Relaxed structures from a DFT study of Si in place of Al at the 180° domain wall on (10-10) in wurtzite AlN

They can include metastable forms and reference structures, such as a clean host or a free molecule. Learned potentials proposed many of the starting structures, and made any amorphous part.

The defect with the wall at one place (Al107N108Si, charge +1), relaxed in r2SCAN+rVV10:
216
Lattice="9.9454 0 0 0 9.3111 0 -0.0006 1.5534 24.2525" pbc="T T T"
N 2.709 2.242 0.934
Al 4.63 2.242 0.947
N 7.682 2.242 0.933
Al 9.603 2.242 0.946
N 2.709 5.346 0.932
Al 4.63 5.346 0.945
N 7.683 5.346 0.93
Al 9.604 5.346 0.94
N 2.709 8.449 0.934
Al 4.63 8.449 0.947
N 7.682 8.449 0.933
Al 9.603 8.449 0.945
N 0.24 0.69 1.808
Al 2.128 0.69 1.803
N 5.213 0.69 1.81
Al 7.101 0.69 1.803
N 0.24 3.795 1.807
Al 2.128 3.794 1.802
N 5.213 3.794 1.809
Al 7.101 3.794 1.801
N 0.24 6.896 1.807
Al 2.128 6.897 1.802
N 5.213 6.897 1.809
Al 7.101 6.897 1.801
N 2.72 0.69 3.599
Al 4.617 0.69 3.61
N 7.693 0.69 3.599
Al 9.589 0.69 3.609
N 2.72 3.794 3.599
Al 4.617 3.794 3.609
N 7.693 3.794 3.598
Al 9.589 3.794 3.608
N 2.72 6.897 3.599
Al 4.617 6.897 3.609
N 7.693 6.897 3.598
Al 9.589 6.897 3.608
N 0.234 2.242 4.496
Al 2.13 2.242 4.49
N 5.206 2.242 4.497
Al 7.103 2.242 4.489
N 0.234 5.346 4.497
Al 2.13 5.346 4.49
N 5.206 5.346 4.497
Al 7.103 5.346 4.49
N 0.234 8.449 4.497
Al 2.13 8.449 4.49
N 5.206 8.449 4.497
Al 7.103 8.449 4.489
N 2.727 2.242 6.287
Al 4.615 2.242 6.296
N 7.699 2.242 6.286
Al 9.587 2.242 6.296
N 2.726 5.346 6.288
Al 4.614 5.346 6.297
N 7.699 5.346 6.287
Al 9.587 5.346 6.297
N 2.726 8.449 6.288
Al 4.614 8.449 6.297
N 7.699 8.449 6.287
Al 9.587 8.449 6.297
N 0.223 0.69 7.163
Al 2.144 0.69 7.153
N 5.196 0.69 7.162
Al 7.116 0.69 7.152
N 0.223 3.794 7.164
Al 2.143 3.794 7.153
N 5.196 3.794 7.162
Al 7.116 3.794 7.152
N 0.222 6.898 7.166
Al 2.143 6.898 7.155
N 5.196 6.898 7.163
Al 7.117 6.898 7.153
Al 0.322 0.691 9.038
N 2.242 0.691 9.037
Al 5.295 0.691 9.036
N 7.215 0.691 9.036
Al 0.322 3.794 9.038
N 2.242 3.794 9.037
Al 5.295 3.794 9.036
N 7.215 3.794 9.036
Al 0.321 6.898 9.041
N 2.241 6.898 9.039
Al 5.295 6.898 9.038
N 7.216 6.898 9.038
Al 2.825 2.242 9.893
N 4.713 2.242 9.912
Al 7.797 2.242 9.893
N 9.686 2.242 9.917
Al 2.824 5.346 9.894
N 4.713 5.346 9.913
Al 7.797 5.345 9.895
N 9.685 5.343 9.918
Al 2.824 8.45 9.894
N 4.713 8.45 9.913
Al 7.797 8.451 9.895
N 9.685 8.453 9.918
Al 0.343 2.243 11.701
N 2.237 2.243 11.703
Al 5.313 2.243 11.697
N 7.208 2.243 11.701
Al 0.339 5.343 11.704
N 2.234 5.344 11.704
Al 5.314 5.346 11.698
N 7.21 5.344 11.704
Al 0.339 8.453 11.704
N 2.234 8.452 11.704
Al 5.314 8.45 11.698
N 7.21 8.452 11.704
Al 2.826 3.795 12.584
N 4.724 3.793 12.601
Al 7.794 3.792 12.587
N 9.695 3.784 12.618
Al 2.824 6.898 12.585
N 4.723 6.898 12.596
Al 7.796 6.898 12.586
N 9.695 6.898 12.599
Al 2.826 10.002 12.584
N 4.724 10.003 12.601
Al 7.794 10.005 12.588
N 9.695 10.012 12.618
Al 0.349 3.81 14.391
N 2.235 3.795 14.392
Al 5.312 3.794 14.384
N 7.219 3.786 14.395
Al 0.342 6.899 14.378
N 2.238 6.898 14.389
Al 5.314 6.898 14.379
N 7.212 6.898 14.389
Al 0.349 9.987 14.391
N 2.235 10.002 14.392
Al 5.312 10.003 14.384
N 7.219 10.011 14.395
Al 2.82 2.243 15.26
N 4.708 2.243 15.292
Al 7.783 2.243 15.292
N 4.73 5.345 15.283
Al 7.796 5.348 15.276
N 9.695 5.347 15.284
Al 2.835 5.35 15.275
Al 2.835 8.447 15.275
Al 7.796 8.449 15.276
N 4.73 8.451 15.283
N 9.695 8.45 15.284
N 9.729 2.243 15.392
Si 0.351 2.243 17.071
N 2.131 2.244 17.071
Al 5.308 2.243 17.072
N 7.198 2.243 17.071
N 2.235 5.346 17.071
Al 5.314 5.345 17.071
N 7.222 5.339 17.076
Al 0.348 5.353 17.055
Al 0.348 8.446 17.056
N 2.235 8.452 17.071
Al 5.314 8.452 17.071
N 7.222 8.458 17.076
N 9.73 3.702 17.91
N 9.73 10.096 17.911
Al 2.819 3.81 17.975
N 4.707 3.787 17.96
Al 7.784 3.783 17.961
Al 2.833 6.899 17.969
N 4.729 6.898 17.963
Al 7.795 6.899 17.971
N 9.698 6.899 17.962
Al 2.819 9.989 17.975
N 4.708 10.01 17.96
Al 7.784 10.015 17.961
N 7.217 3.793 19.744
N 7.217 10.005 19.744
Al 0.347 3.78 19.772
N 2.235 3.792 19.753
Al 5.31 3.794 19.762
Al 0.344 6.899 19.76
N 2.239 6.899 19.753
Al 5.311 6.899 19.764
N 7.21 6.899 19.755
Al 0.347 10.017 19.773
N 2.235 10.006 19.753
Al 5.309 10.004 19.762
N 4.727 2.243 20.65
N 9.692 2.243 20.649
N 4.724 5.344 20.647
Al 7.796 5.347 20.649
N 9.695 5.338 20.627
N 4.724 8.453 20.647
Al 7.796 8.45 20.649
N 9.695 8.46 20.627
Al 2.834 2.243 20.658
Al 7.796 2.243 20.655
Al 2.83 5.348 20.654
Al 2.83 8.449 20.654
N 2.226 2.243 22.437
N 7.199 2.243 22.437
N 2.224 5.346 22.435
N 7.2 5.345 22.434
N 2.224 8.451 22.435
N 7.2 8.452 22.434
Al 0.339 2.243 22.463
Al 5.311 2.243 22.461
Al 0.337 5.344 22.45
Al 5.311 5.346 22.457
Al 0.337 8.453 22.45
Al 5.311 8.451 22.457
Al 2.808 3.796 23.316
N 4.728 3.795 23.314
Al 7.78 3.795 23.315
N 9.699 3.796 23.31
Al 2.807 6.899 23.313
N 4.728 6.899 23.311
Al 7.779 6.899 23.311
N 9.699 6.899 23.3
Al 2.808 10.002 23.316
N 4.728 10.002 23.314
Al 7.78 10.002 23.315
N 9.7 10.001 23.309

The defect with the wall at one place (Al107N108Si, charge +1), relaxed in r2SCAN+rVV10:
216
Lattice="9.9454 0 0 0 9.3111 0 -0.0006 1.5534 24.2525" pbc="T T T"
N 2.725 2.241 0.946
Al 4.645 2.241 0.945
N 7.699 2.241 0.947
Al 9.619 2.241 0.949
N 2.725 5.345 0.944
Al 4.645 5.345 0.944
N 7.699 5.345 0.945
Al 9.618 5.345 0.946
N 2.725 8.448 0.944
Al 4.645 8.449 0.944
N 7.699 8.448 0.945
Al 9.618 8.448 0.946
N 0.255 0.687 1.826
Al 2.143 0.688 1.802
N 5.228 0.689 1.821
Al 7.116 0.689 1.802
N 0.255 3.796 1.826
Al 2.143 3.794 1.802
N 5.228 3.794 1.821
Al 7.116 3.793 1.802
N 0.254 6.897 1.825
Al 2.143 6.897 1.801
N 5.227 6.897 1.82
Al 7.115 6.897 1.8
N 2.73 0.687 3.612
Al 4.627 0.689 3.606
N 7.706 0.688 3.611
Al 9.601 0.687 3.611
N 2.73 3.795 3.612
Al 4.627 3.793 3.606
N 7.706 3.795 3.611
Al 9.601 3.796 3.611
N 2.732 6.897 3.609
Al 4.627 6.897 3.605
N 7.703 6.897 3.611
Al 9.597 6.897 3.608
N 0.245 2.241 4.507
Al 2.144 2.241 4.494
N 5.217 2.241 4.504
Al 7.116 2.241 4.493
Al 2.146 5.348 4.495
N 5.215 5.346 4.508
Al 7.114 5.345 4.492
N 0.245 5.355 4.526
N 0.245 8.439 4.526
Al 2.146 8.446 4.495
N 5.215 8.448 4.508
Al 7.114 8.449 4.492
N 2.728 2.241 6.297
Al 4.626 2.241 6.287
N 7.701 2.241 6.297
Al 9.598 2.242 6.286
Al 4.628 5.346 6.292
N 7.704 5.345 6.3
Al 9.591 5.33 6.299
N 2.722 5.354 6.303
N 2.721 8.44 6.303
Al 4.628 8.448 6.292
N 7.704 8.449 6.3
Al 9.591 8.465 6.299
N 0.245 0.69 7.192
Al 2.144 0.692 7.184
N 5.21 0.689 7.191
Al 7.105 0.693 7.183
N 0.245 3.793 7.192
Al 2.144 3.792 7.184
N 5.21 3.794 7.191
Al 7.105 3.79 7.183
Al 2.156 6.897 7.2
N 5.232 6.897 7.2
Al 7.12 6.897 7.169
N 0.211 6.897 7.301
N 2.718 0.682 8.985
Al 4.626 0.688 8.979
N 7.705 0.689 8.979
Al 9.591 0.696 8.963
N 2.718 3.801 8.985
Al 4.626 3.795 8.979
N 7.704 3.795 8.979
Al 9.592 3.788 8.964
N 2.741 6.897 8.98
Al 4.631 6.897 8.98
N 7.809 6.898 8.98
Si 9.589 6.897 8.98
N 0.21 5.438 9.819
N 0.21 8.357 9.819
N 0.242 2.241 9.87
Al 2.145 2.242 9.88
N 5.21 2.241 9.871
Al 7.107 2.242 9.878
Al 7.121 5.332 9.884
Al 2.156 5.357 9.87
N 5.232 5.353 9.869
Al 2.156 8.437 9.869
N 5.232 8.441 9.869
Al 7.12 8.464 9.884
N 2.73 2.242 11.663
Al 4.629 2.242 11.672
N 7.7 2.241 11.662
Al 9.596 2.242 11.669
N 2.723 5.348 11.653
Al 4.63 5.347 11.67
N 7.705 5.349 11.662
Al 9.593 5.36 11.682
N 2.723 8.447 11.653
Al 4.63 8.448 11.67
N 7.705 8.445 11.662
Al 9.592 8.434 11.682
N 0.245 3.802 12.535
N 0.245 9.992 12.536
Al 2.143 3.793 12.558
N 5.215 3.796 12.556
Al 7.109 3.792 12.563
N 0.247 6.897 12.558
Al 2.144 6.897 12.564
N 5.213 6.897 12.559
Al 7.105 6.897 12.567
Al 2.143 10.001 12.558
N 5.216 9.998 12.556
Al 7.109 10.002 12.563
N 2.739 3.795 14.342
N 7.715 3.795 14.344
N 2.741 6.897 14.346
N 7.713 6.897 14.346
N 2.74 10 14.342
N 7.715 10 14.344
Al 4.628 3.794 14.366
Al 9.602 3.796 14.359
Al 4.628 6.897 14.37
Al 9.601 6.897 14.372
Al 4.628 10 14.366
Al 9.602 9.999 14.359
N 0.241 2.242 15.209
Al 2.161 2.242 15.219
N 5.212 2.242 15.219
Al 7.132 2.242 15.222
N 0.24 5.344 15.218
Al 2.16 5.345 15.223
N 5.212 5.345 15.222
Al 7.131 5.345 15.225
Al 2.16 8.45 15.223
N 5.212 8.45 15.222
Al 7.131 8.45 15.225
N 0.24 8.45 15.218
Al 0.337 2.242 17.101
N 2.257 2.242 17.091
Al 5.31 2.242 17.106
N 7.231 2.242 17.093
Al 0.337 5.345 17.107
N 2.258 5.346 17.094
Al 5.31 5.346 17.108
N 7.231 5.346 17.095
N 2.258 8.45 17.094
Al 5.31 8.45 17.108
N 7.231 8.45 17.095
Al 0.337 8.45 17.107
Al 2.838 3.793 17.962
N 4.727 3.793 17.97
Al 7.812 3.794 17.963
N 9.7 3.793 17.968
Al 2.839 6.898 17.964
N 4.727 6.898 17.971
Al 7.812 6.898 17.964
N 9.7 6.898 17.969
Al 2.839 10.002 17.962
N 4.727 10.002 17.97
Al 7.812 10.002 17.963
N 9.7 10.003 17.968
Al 0.351 3.794 19.769
N 2.247 3.794 19.759
Al 5.323 3.794 19.77
N 7.22 3.794 19.76
Al 0.351 6.898 19.77
N 2.247 6.898 19.76
Al 5.323 6.898 19.77
N 7.22 6.898 19.76
Al 0.351 10.002 19.769
N 2.247 10.002 19.759
Al 5.323 10.002 19.77
N 7.22 10.002 19.76
Al 2.837 8.45 20.65
Al 2.837 2.243 20.65
N 4.734 2.243 20.658
Al 7.81 2.243 20.651
N 9.706 2.243 20.658
Al 2.837 5.346 20.65
N 4.734 5.346 20.658
Al 7.81 5.346 20.651
N 9.706 5.346 20.658
N 4.734 8.45 20.657
Al 7.81 8.45 20.651
N 9.706 8.45 20.657
N 2.24 2.243 22.447
N 7.213 2.243 22.448
N 2.24 5.346 22.447
N 7.213 5.346 22.448
N 2.24 8.45 22.447
N 7.213 8.45 22.448
Al 0.352 2.243 22.458
Al 5.325 2.243 22.457
Al 0.353 5.346 22.458
Al 5.325 5.346 22.457
Al 5.325 8.45 22.457
Al 0.352 8.45 22.457
Al 2.823 3.794 23.314
N 4.743 3.794 23.324
Al 7.797 3.794 23.315
N 9.718 3.794 23.327
Al 2.823 6.898 23.312
N 4.744 6.898 23.323
Al 7.796 6.898 23.313
N 9.717 6.898 23.324
Al 2.823 10.002 23.313
N 4.744 10.002 23.323
Al 7.796 10.002 23.314
N 9.717 10.002 23.324

The defect with the wall at one place (Al107N108Si, charge +1), relaxed in r2SCAN+rVV10:
216
Lattice="9.9454 0 0 0 9.3111 0 -0.0006 1.5534 24.2525" pbc="T T T"
N 2.711 2.243 0.94
Al 4.631 2.242 0.944
N 7.684 2.243 0.939
Al 9.604 2.243 0.944
N 2.711 5.346 0.94
Al 4.631 5.346 0.944
N 7.684 5.346 0.939
Al 9.604 5.346 0.944
N 2.711 8.45 0.939
Al 4.631 8.45 0.943
N 7.684 8.45 0.938
Al 9.604 8.45 0.943
N 0.241 0.69 1.816
Al 2.129 0.69 1.799
N 5.214 0.69 1.815
Al 7.102 0.691 1.799
N 0.241 3.794 1.818
Al 2.129 3.794 1.801
N 5.214 3.794 1.816
Al 7.102 3.794 1.8
N 0.241 6.898 1.815
Al 2.129 6.898 1.799
N 5.214 6.898 1.815
Al 7.102 6.898 1.798
N 2.72 0.69 3.605
Al 4.616 0.691 3.606
N 7.693 0.691 3.604
Al 9.589 0.69 3.607
N 2.719 3.794 3.606
Al 4.616 3.794 3.607
N 7.693 3.794 3.606
Al 9.589 3.794 3.611
N 2.72 6.898 3.605
Al 4.616 6.898 3.606
N 7.693 6.898 3.603
Al 9.589 6.898 3.606
N 0.233 2.24 4.508
Al 2.13 2.242 4.488
N 5.205 2.242 4.503
Al 7.102 2.242 4.487
N 0.233 5.349 4.508
Al 2.13 5.347 4.488
N 5.205 5.347 4.503
Al 7.102 5.347 4.487
N 0.234 8.45 4.506
Al 2.131 8.45 4.487
N 5.204 8.45 4.503
Al 7.101 8.45 4.484
N 2.724 2.24 6.294
Al 4.614 2.241 6.295
N 7.699 2.241 6.292
Al 9.584 2.241 6.299
N 2.724 5.349 6.294
Al 4.614 5.347 6.295
N 7.699 5.348 6.292
Al 9.584 5.348 6.299
N 2.725 8.45 6.295
Al 4.615 8.45 6.295
N 7.698 8.45 6.287
Al 9.583 8.45 6.293
Al 7.116 0.689 7.147
Al 2.144 3.794 7.15
Al 7.114 3.795 7.148
Al 7.116 6.9 7.147
N 0.214 0.682 7.185
Al 2.14 0.689 7.152
N 5.197 0.69 7.17
N 0.222 3.794 7.167
N 5.194 3.794 7.165
N 0.214 6.906 7.185
Al 2.14 6.899 7.152
N 5.197 6.899 7.17
Al 0.33 0.705 9.048
N 2.237 0.691 9.043
Al 5.298 0.69 9.037
N 7.23 0.682 9.038
Al 0.324 3.795 9.033
N 2.243 3.795 9.038
Al 5.297 3.795 9.033
N 7.216 3.795 9.036
Al 0.33 6.885 9.048
N 2.237 6.898 9.043
Al 5.299 6.9 9.037
N 7.23 6.908 9.038
Al 2.833 2.246 9.892
N 4.719 2.241 9.91
Al 7.795 2.245 9.891
N 9.684 2.244 9.913
Al 2.833 5.343 9.892
N 4.719 5.349 9.91
Al 7.796 5.345 9.891
N 9.684 5.346 9.913
Al 2.819 8.45 9.876
N 4.699 8.45 9.919
Al 7.785 8.45 9.909
N 9.72 8.45 10.023
Al 0.349 2.249 11.685
N 2.233 2.242 11.695
Al 5.315 2.241 11.7
N 7.22 2.235 11.699
Al 0.35 5.341 11.685
N 2.233 5.348 11.695
Al 5.315 5.349 11.7
N 7.22 5.355 11.699
Si 0.353 8.45 11.702
N 2.13 8.45 11.697
Al 5.309 8.45 11.7
N 7.197 8.45 11.694
N 9.729 6.991 12.536
N 9.729 9.91 12.535
Al 2.83 3.794 12.592
N 4.728 3.795 12.586
Al 7.792 3.795 12.593
N 9.696 3.795 12.586
Al 2.817 6.883 12.599
N 4.706 6.907 12.584
Al 7.782 6.91 12.583
Al 2.817 10.017 12.599
N 4.707 9.994 12.584
Al 7.781 9.991 12.583
Al 0.346 3.795 14.383
N 2.24 3.795 14.377
Al 5.313 3.795 14.386
N 7.21 3.795 14.378
Al 0.349 6.913 14.397
N 2.235 6.902 14.377
Al 5.312 6.9 14.384
N 7.217 6.901 14.368
Al 0.349 9.988 14.397
N 2.235 9.999 14.377
Al 5.312 10.001 14.384
N 7.218 10 14.368
Al 2.828 2.244 15.283
N 4.725 2.24 15.271
Al 7.794 2.244 15.278
N 9.695 2.234 15.251
Al 2.828 5.345 15.283
N 4.725 5.35 15.271
Al 7.794 5.346 15.278
N 9.695 5.356 15.251
Al 2.833 8.451 15.287
N 4.728 8.451 15.274
Al 7.794 8.451 15.284
N 9.693 8.451 15.273
Al 0.337 2.241 17.067
N 2.233 2.242 17.062
Al 5.311 2.243 17.074
N 7.21 2.242 17.061
Al 0.337 5.349 17.067
N 2.233 5.348 17.062
Al 5.311 5.348 17.074
N 7.209 5.348 17.061
Al 0.338 8.451 17.08
N 2.235 8.451 17.064
Al 5.31 8.451 17.078
N 7.208 8.451 17.064
N 9.693 3.795 17.95
Al 2.822 3.795 17.967
N 4.721 3.795 17.959
Al 7.795 3.795 17.965
Al 2.823 6.898 17.97
N 4.721 6.899 17.962
Al 7.795 6.899 17.969
N 9.693 6.898 17.958
Al 2.823 10.003 17.97
N 4.721 10.003 17.962
Al 7.795 10.003 17.969
N 9.693 10.004 17.959
Al 0.333 3.795 19.757
N 2.232 3.795 19.752
Al 5.306 3.795 19.762
N 7.206 3.795 19.752
Al 0.334 6.898 19.762
N 2.232 6.899 19.754
Al 5.306 6.899 19.764
N 7.206 6.899 19.754
Al 0.334 10.004 19.762
N 2.232 10.003 19.754
Al 5.306 10.003 19.764
N 7.205 10.003 19.754
N 9.691 2.245 20.649
Al 7.796 5.347 20.65
N 9.691 5.346 20.649
Al 2.823 2.244 20.65
N 4.719 2.244 20.652
Al 7.796 2.244 20.65
Al 2.823 5.347 20.651
N 4.719 5.347 20.652
Al 2.824 8.451 20.651
N 4.719 8.451 20.652
Al 7.796 8.451 20.651
N 9.692 8.451 20.65
N 2.225 2.244 22.441
N 7.198 2.244 22.441
N 2.225 5.347 22.441
N 7.198 5.347 22.441
N 2.225 8.451 22.442
N 7.198 8.451 22.442
Al 0.337 2.244 22.453
Al 5.309 2.244 22.455
Al 0.337 5.347 22.454
Al 5.309 5.347 22.455
Al 0.337 8.451 22.454
Al 5.309 8.451 22.455
Al 2.808 3.795 23.312
N 4.728 3.796 23.318
Al 7.781 3.796 23.312
N 9.701 3.796 23.317
Al 2.808 6.899 23.312
N 4.728 6.899 23.318
Al 7.781 6.899 23.312
N 9.701 6.899 23.317
Al 2.808 10.003 23.312
N 4.728 10.003 23.317
Al 7.781 10.003 23.311
N 9.701 10.003 23.316

The defect with the wall at one place (Al107N108Si, charge +1), relaxed in r2SCAN+rVV10:
216
Lattice="9.9454 0 0 0 9.3111 0 -0.0006 1.5534 24.2525" pbc="T T T"
N 2.712 2.242 0.94
Al 4.632 2.242 0.943
N 7.685 2.242 0.939
Al 9.605 2.242 0.945
N 2.712 5.345 0.94
Al 4.632 5.346 0.943
N 7.685 5.345 0.939
Al 9.605 5.345 0.944
N 2.712 8.449 0.939
Al 4.632 8.45 0.943
N 7.685 8.45 0.939
Al 9.605 8.45 0.943
N 0.242 0.69 1.817
Al 2.131 0.69 1.8
N 5.215 0.69 1.814
Al 7.103 0.69 1.8
N 0.242 3.794 1.819
Al 2.13 3.794 1.802
N 5.215 3.794 1.815
Al 7.104 3.794 1.801
N 0.242 6.898 1.816
Al 2.131 6.898 1.8
N 5.215 6.898 1.814
Al 7.103 6.898 1.799
N 2.721 0.69 3.605
Al 4.617 0.69 3.604
N 7.694 0.69 3.604
Al 9.589 0.69 3.606
N 2.72 3.794 3.607
Al 4.617 3.794 3.605
N 7.695 3.794 3.606
Al 9.59 3.794 3.611
N 2.721 6.898 3.605
Al 4.617 6.898 3.604
N 7.694 6.898 3.604
Al 9.589 6.898 3.606
N 0.235 2.239 4.509
Al 2.134 2.241 4.493
N 5.207 2.242 4.502
Al 7.106 2.242 4.491
N 0.235 5.349 4.509
Al 2.133 5.347 4.493
N 5.207 5.346 4.502
Al 7.107 5.346 4.491
N 0.234 8.45 4.508
Al 2.134 8.45 4.492
N 5.206 8.45 4.501
Al 7.105 8.45 4.489
N 2.718 2.24 6.298
Al 4.618 2.243 6.287
N 7.694 2.24 6.295
Al 9.592 2.239 6.296
N 2.718 5.348 6.298
Al 4.618 5.346 6.287
N 7.694 5.348 6.295
Al 9.592 5.349 6.296
N 2.719 8.45 6.297
Al 4.618 8.45 6.287
N 7.69 8.45 6.293
Al 9.587 8.45 6.292
N 0.232 0.679 7.216
Al 2.128 0.689 7.176
N 5.202 0.69 7.191
Al 7.098 0.69 7.172
N 0.234 3.794 7.194
Al 2.128 3.794 7.175
N 5.205 3.794 7.189
Al 7.1 3.794 7.173
N 0.232 6.909 7.216
Al 2.128 6.899 7.176
N 5.203 6.898 7.191
Al 7.098 6.898 7.172
N 2.718 0.687 8.988
Al 4.612 0.695 8.979
N 7.697 0.685 8.979
Al 9.574 0.702 8.997
N 2.728 3.794 8.979
Al 4.618 3.794 8.98
N 7.698 3.794 8.976
Al 9.583 3.794 8.979
N 2.718 6.902 8.988
Al 4.612 6.894 8.979
N 7.697 6.903 8.979
Al 9.574 6.888 8.998
Al 2.146 2.248 9.84
Al 7.114 2.243 9.836
Al 2.145 5.341 9.84
Al 7.114 5.346 9.836
Al 2.163 8.45 9.839
Al 7.093 8.45 9.829
N 0.222 2.243 9.853
N 5.196 2.241 9.852
N 0.222 5.346 9.853
N 5.196 5.347 9.852
N 5.173 8.45 9.853
N 0.206 8.45 9.963
Al 0.327 2.246 11.714
N 2.236 2.241 11.724
Al 5.3 2.241 11.724
N 7.232 2.235 11.719
Al 0.327 5.343 11.714
N 2.236 5.348 11.724
Al 5.3 5.348 11.724
N 7.232 5.355 11.719
Si 0.365 8.45 11.723
Al 5.301 8.45 11.724
N 7.205 8.45 11.706
N 2.149 8.45 11.754
N 9.722 6.995 12.532
N 9.722 9.905 12.532
Al 2.831 3.794 12.588
N 4.719 3.795 12.589
Al 7.794 3.795 12.586
N 9.686 3.794 12.592
Al 2.825 6.879 12.604
N 4.702 6.906 12.586
Al 7.788 6.915 12.569
Al 2.825 10.021 12.604
N 4.702 9.994 12.586
Al 7.788 9.985 12.569
Al 0.348 3.795 14.389
N 2.24 3.795 14.379
Al 5.315 3.795 14.391
N 7.209 3.795 14.376
Al 0.351 6.913 14.402
N 2.235 6.901 14.383
Al 5.318 6.9 14.388
N 7.221 6.901 14.363
Al 0.351 9.987 14.402
N 2.235 10 14.383
Al 5.318 10.001 14.388
N 7.221 9.999 14.363
Al 2.828 2.245 15.284
N 4.726 2.24 15.271
Al 7.793 2.243 15.274
N 9.696 2.234 15.251
Al 2.828 5.344 15.284
Al 7.793 5.347 15.274
N 4.726 5.35 15.271
N 9.696 5.356 15.251
Al 2.833 8.45 15.288
N 4.729 8.45 15.273
Al 7.794 8.45 15.28
N 9.694 8.45 15.274
Al 0.337 2.24 17.068
N 2.234 2.242 17.064
Al 5.312 2.242 17.075
N 7.211 2.241 17.059
Al 0.337 5.349 17.068
N 2.234 5.347 17.064
Al 5.312 5.348 17.075
N 7.211 5.349 17.059
Al 0.339 8.45 17.081
N 2.236 8.45 17.067
Al 5.312 8.45 17.078
N 7.209 8.45 17.062
N 9.694 3.795 17.95
Al 2.823 3.795 17.968
N 4.722 3.795 17.959
Al 7.795 3.795 17.964
Al 2.824 6.898 17.971
N 4.722 6.898 17.962
Al 7.796 6.899 17.968
N 9.694 6.898 17.959
Al 2.824 10.003 17.971
N 4.722 10.003 17.962
Al 7.796 10.003 17.968
N 9.694 10.003 17.959
Al 0.334 3.795 19.757
N 2.233 3.795 19.753
Al 5.308 3.795 19.762
N 7.207 3.795 19.75
Al 0.335 6.898 19.762
N 2.233 6.899 19.755
Al 5.308 6.899 19.764
N 7.207 6.899 19.753
Al 0.335 10.003 19.763
N 2.233 10.003 19.755
Al 5.308 10.003 19.764
N 7.207 10.002 19.753
Al 7.797 2.244 20.65
N 9.693 2.245 20.649
Al 7.797 5.346 20.649
N 9.693 5.346 20.649
Al 2.825 2.244 20.651
N 4.72 2.244 20.651
Al 2.825 5.346 20.651
N 4.72 5.346 20.651
Al 2.825 8.451 20.652
N 4.72 8.451 20.652
Al 7.797 8.451 20.651
N 9.693 8.451 20.651
N 2.226 2.244 22.442
N 7.199 2.244 22.441
N 2.226 5.347 22.442
N 7.199 5.347 22.441
N 2.226 8.451 22.442
N 7.199 8.451 22.442
Al 0.338 2.244 22.454
Al 5.311 2.244 22.455
Al 0.338 5.347 22.454
Al 5.311 5.347 22.455
Al 0.338 8.451 22.454
Al 5.311 8.451 22.455
Al 2.809 3.795 23.313
N 4.729 3.795 23.317
Al 7.782 3.795 23.312
N 9.702 3.795 23.318
Al 2.809 6.899 23.312
N 4.729 6.899 23.317
Al 7.782 6.899 23.312
N 9.702 6.899 23.318
Al 2.809 10.003 23.312
N 4.729 10.003 23.317
Al 7.782 10.003 23.312
N 9.702 10.003 23.317
